Relaxed surfaces of NiPSe (Pbcn)

Miller indices refer to the conventional cell with roughly a = 13.4 Å, b = 5.5 Å, c = 5.5 Å. A slab's termination, or an adsorbate's site, needn't be the most stable one. Unless it was free, the lattice is the bulk crystal's, which may come from another functional.

A (100) slab with CO added as an adsorbate (1 C, 16 Ni, 1 O, 16 P and 16 Se atoms), relaxed in r2SCAN+rVV10 with the first 24 atoms held:
50
Lattice="5.6249 5.5788 0 -5.6249 5.5788 0 0 0 24.5929" pbc="T T F"
Se -0.087 4.892 5.761
Se -2.899 6.265 5.761
Se 2.726 6.265 5.761
Se -0.087 10.471 5.761
Ni -0.81 1.43 6.394
Ni -3.622 4.149 6.394
Ni 2.002 4.149 6.394
Ni -0.81 7.009 6.394
P 1.219 2.147 6.707
P -1.593 3.432 6.707
P 1.219 7.726 6.707
P -1.593 9.011 6.707
P 1.595 2.154 8.878
P -1.218 3.424 8.878
P 1.595 7.733 8.878
P -1.218 9.003 8.878
Ni 0.798 4.122 9.313
Ni -2.015 7.035 9.313
Ni 3.61 7.035 9.313
Ni 0.798 9.701 9.313
Se 0.097 0.693 9.847
Se -2.716 4.886 9.847
Se 2.909 4.886 9.847
Se 0.097 6.272 9.847
Se 2.903 7.676 12.249
Se 0.103 3.484 12.273
Se -2.704 7.68 12.297
Se 0.093 9.06 12.287
Ni 0.808 1.339 12.804
Ni 3.614 4.249 12.835
Ni -2.02 4.251 12.755
Ni 0.799 6.913 12.831
P -4.019 4.947 13.216
P 1.588 4.94 13.249
P 4.415 6.229 13.224
P -1.213 6.198 13.25
P -4.379 4.973 15.39
P 1.236 4.971 15.427
P -1.572 6.25 15.428
P 4.047 6.269 15.39
Ni -3.599 6.969 15.745
Ni 2.026 6.979 15.687
Ni -0.794 9.848 15.693
Ni -0.73 4.372 16.234
Se -0.067 7.746 16.3
Se -0.065 2.079 16.433
Se -2.929 3.502 16.402
Se 2.75 3.518 16.361
C -0.496 4.806 18.023
O -0.324 5.116 19.103

A (100) slab with CO added as an adsorbate (1 C, 16 Ni, 1 O, 16 P and 16 Se atoms), relaxed in r2SCAN+rVV10 with the first 24 atoms held:
50
Lattice="5.6249 5.5788 0 -5.6249 5.5788 0 0 0 24.5929" pbc="T T F"
Se -0.087 4.892 5.761
Se -2.899 6.265 5.761
Se 2.726 6.265 5.761
Se -0.087 10.471 5.761
Ni -0.81 1.43 6.394
Ni -3.622 4.149 6.394
Ni 2.002 4.149 6.394
Ni -0.81 7.009 6.394
P 1.219 2.147 6.707
P -1.593 3.432 6.707
P 1.219 7.726 6.707
P -1.593 9.011 6.707
P 1.595 2.154 8.878
P -1.218 3.424 8.878
P 1.595 7.733 8.878
P -1.218 9.003 8.878
Ni 0.798 4.122 9.313
Ni -2.015 7.035 9.313
Ni 3.61 7.035 9.313
Ni 0.798 9.701 9.313
Se 0.097 0.693 9.847
Se -2.716 4.886 9.847
Se 2.909 4.886 9.847
Se 0.097 6.272 9.847
Se 0.094 3.482 12.253
Se -2.716 7.676 12.254
Se 2.907 7.676 12.256
Se 0.098 9.059 12.26
Ni 0.796 1.332 12.779
Ni -2.015 4.246 12.794
Ni 3.611 4.244 12.789
Ni 0.798 6.911 12.796
P -4.031 4.946 13.222
P 1.596 4.94 13.221
P -1.22 6.215 13.224
P 4.408 6.214 13.216
P -4.404 4.934 15.394
P 1.222 4.929 15.392
P -1.587 6.22 15.397
P 4.037 6.219 15.388
Ni -0.806 4.216 15.699
Ni 2.006 6.93 15.696
Ni -0.806 9.797 15.709
Ni -3.61 6.923 15.773
Se -0.094 2.105 16.344
Se -2.896 3.463 16.318
Se -0.079 7.68 16.334
Se 2.731 3.482 16.352
C -3.226 6.179 18.511
O -2.236 6.324 19.034

A (100) slab (16 Ni, 16 P and 16 Se atoms), relaxed in r2SCAN+rVV10 with the first 24 atoms held:
48
Lattice="5.6249 5.5788 0 -5.6249 5.5788 0 0 0 24.5929" pbc="T T F"
Se -0.087 4.892 5.761
Se -2.899 6.265 5.761
Se 2.726 6.265 5.761
Se -0.087 10.471 5.761
Ni -0.81 1.43 6.394
Ni -3.622 4.149 6.394
Ni 2.002 4.149 6.394
Ni -0.81 7.009 6.394
P 1.219 2.147 6.707
P -1.593 3.432 6.707
P 1.219 7.726 6.707
P -1.593 9.011 6.707
P 1.595 2.154 8.878
P -1.218 3.424 8.878
P 1.595 7.733 8.878
P -1.218 9.003 8.878
Ni 0.798 4.122 9.313
Ni -2.015 7.035 9.313
Ni 3.61 7.035 9.313
Ni 0.798 9.701 9.313
Se 0.097 0.693 9.847
Se -2.716 4.886 9.847
Se 2.909 4.886 9.847
Se 0.097 6.272 9.847
Se -2.716 7.676 12.248
Se 0.095 3.479 12.253
Se 2.908 7.675 12.25
Se 0.095 9.058 12.252
Ni 0.798 1.331 12.781
Ni -2.015 4.244 12.784
Ni 3.609 4.245 12.783
Ni 0.797 6.91 12.782
P -4.031 4.941 13.217
P 1.595 4.942 13.217
P -1.218 6.213 13.214
P 4.407 6.213 13.215
P -4.404 4.933 15.39
P 1.223 4.933 15.39
P -1.59 6.218 15.388
P 4.035 6.218 15.389
Ni -0.806 4.217 15.701
Ni -3.618 6.933 15.702
Ni 2.007 6.934 15.703
Ni -0.807 9.795 15.704
Se -0.083 2.1 16.332
Se -2.895 3.473 16.333
Se 2.728 3.471 16.335
Se -0.083 7.677 16.332

A (100) slab (16 Ni, 16 P and 16 Se atoms), relaxed in HSE06+D4 with the first 24 atoms held:
48
Lattice="5.6249 5.5788 0 -5.6249 5.5788 0 0 0 24.5929" pbc="T T F"
Se -0.087 4.892 5.761
Se -2.899 6.265 5.761
Se 2.726 6.265 5.761
Se -0.087 10.471 5.761
Ni -0.81 1.43 6.394
Ni -3.622 4.149 6.394
Ni 2.002 4.149 6.394
Ni -0.81 7.009 6.394
P 1.219 2.147 6.707
P -1.593 3.432 6.707
P 1.219 7.726 6.707
P -1.593 9.011 6.707
P 1.595 2.154 8.878
P -1.218 3.424 8.878
P 1.595 7.733 8.878
P -1.218 9.003 8.878
Ni 0.798 4.122 9.313
Ni -2.015 7.035 9.313
Ni 3.61 7.035 9.313
Ni 0.798 9.701 9.313
Se 0.097 0.693 9.847
Se -2.716 4.886 9.847
Se 2.909 4.886 9.847
Se 0.097 6.272 9.847
Se 0.111 3.486 12.276
Se -2.701 7.671 12.276
Se 2.924 7.671 12.276
Se 0.111 9.065 12.276
Ni 0.811 1.343 12.784
Ni -2.001 4.236 12.784
Ni 3.624 4.236 12.784
Ni 0.811 6.922 12.784
P -4.027 4.94 13.201
P 1.598 4.94 13.201
P -1.214 6.218 13.201
P 4.411 6.218 13.201
P -4.356 4.933 15.36
P 1.269 4.933 15.36
P -1.543 6.224 15.36
P 4.082 6.224 15.36
Ni -0.767 4.214 15.689
Ni -3.579 6.943 15.689
Ni 2.046 6.943 15.689
Ni -0.767 9.793 15.689
Se -0.051 2.095 16.279
Se -2.864 3.484 16.279
Se 2.761 3.484 16.279
Se -0.051 7.674 16.279

A (100) slab with CO added as an adsorbate (1 C, 16 Ni, 1 O, 16 P and 16 Se atoms), relaxed in HSE06+D4 with the first 24 atoms held:
50
Lattice="5.6249 5.5788 0 -5.6249 5.5788 0 0 0 24.5929" pbc="T T F"
Se -0.087 4.892 5.761
Se -2.899 6.265 5.761
Se 2.726 6.265 5.761
Se -0.087 10.471 5.761
Ni -0.81 1.43 6.394
Ni -3.622 4.149 6.394
Ni 2.002 4.149 6.394
Ni -0.81 7.009 6.394
P 1.219 2.147 6.707
P -1.593 3.432 6.707
P 1.219 7.726 6.707
P -1.593 9.011 6.707
P 1.595 2.154 8.878
P -1.218 3.424 8.878
P 1.595 7.733 8.878
P -1.218 9.003 8.878
Ni 0.798 4.122 9.313
Ni -2.015 7.035 9.313
Ni 3.61 7.035 9.313
Ni 0.798 9.701 9.313
Se 0.097 0.693 9.847
Se -2.716 4.886 9.847
Se 2.909 4.886 9.847
Se 0.097 6.272 9.847
Se 0.125 3.486 12.271
Se -2.688 7.669 12.271
Se 2.938 7.668 12.272
Se 0.126 9.065 12.272
Ni 0.827 1.343 12.783
Ni -1.986 4.232 12.785
Ni 3.64 4.232 12.784
Ni 0.827 6.922 12.785
P -4.012 4.939 13.2
P 1.613 4.937 13.199
P -1.2 6.217 13.197
P 4.426 6.216 13.198
P -4.344 4.931 15.357
P 1.281 4.929 15.357
P -1.529 6.225 15.355
P 4.095 6.224 15.357
Ni -0.755 4.213 15.681
Ni -3.566 6.939 15.697
Ni 2.057 6.94 15.681
Ni -0.755 9.792 15.687
Se -0.041 2.096 16.278
Se -2.85 3.477 16.266
Se 2.774 3.484 16.281
Se -0.037 7.672 16.274
C -3.118 6.038 18.691
O -2.095 6.161 19.137

A (100) slab with CO added as an adsorbate (1 C, 16 Ni, 1 O, 16 P and 16 Se atoms), relaxed in HSE06+D4 with the first 24 atoms held:
50
Lattice="5.6249 5.5788 0 -5.6249 5.5788 0 0 0 24.5929" pbc="T T F"
Se -0.087 4.892 5.761
Se -2.899 6.265 5.761
Se 2.726 6.265 5.761
Se -0.087 10.471 5.761
Ni -0.81 1.43 6.394
Ni -3.622 4.149 6.394
Ni 2.002 4.149 6.394
Ni -0.81 7.009 6.394
P 1.219 2.147 6.707
P -1.593 3.432 6.707
P 1.219 7.726 6.707
P -1.593 9.011 6.707
P 1.595 2.154 8.878
P -1.218 3.424 8.878
P 1.595 7.733 8.878
P -1.218 9.003 8.878
Ni 0.798 4.122 9.313
Ni -2.015 7.035 9.313
Ni 3.61 7.035 9.313
Ni 0.798 9.701 9.313
Se 0.097 0.693 9.847
Se -2.716 4.886 9.847
Se 2.909 4.886 9.847
Se 0.097 6.272 9.847
Se 0.127 3.494 12.28
Se -2.678 7.676 12.294
Se 2.932 7.681 12.266
Se 0.124 9.076 12.283
Ni 0.833 1.357 12.792
Ni -1.988 4.242 12.773
Ni 3.64 4.244 12.801
Ni 0.825 6.931 12.802
P 1.605 4.944 13.207
P -4.005 4.95 13.194
P -1.194 6.211 13.215
P 4.429 6.235 13.191
P 4.099 6.263 15.346
P -4.332 4.966 15.354
P 1.285 4.967 15.367
P -1.518 6.25 15.374
Ni -3.554 6.971 15.703
Ni 2.071 6.979 15.665
Ni -0.748 9.835 15.676
Ni -0.7 4.344 16.099
Se -0.028 7.726 16.246
Se -0.029 2.081 16.332
Se -2.881 3.511 16.32
Se 2.783 3.521 16.284
C -0.447 4.782 17.983
O -0.325 5.038 19.072
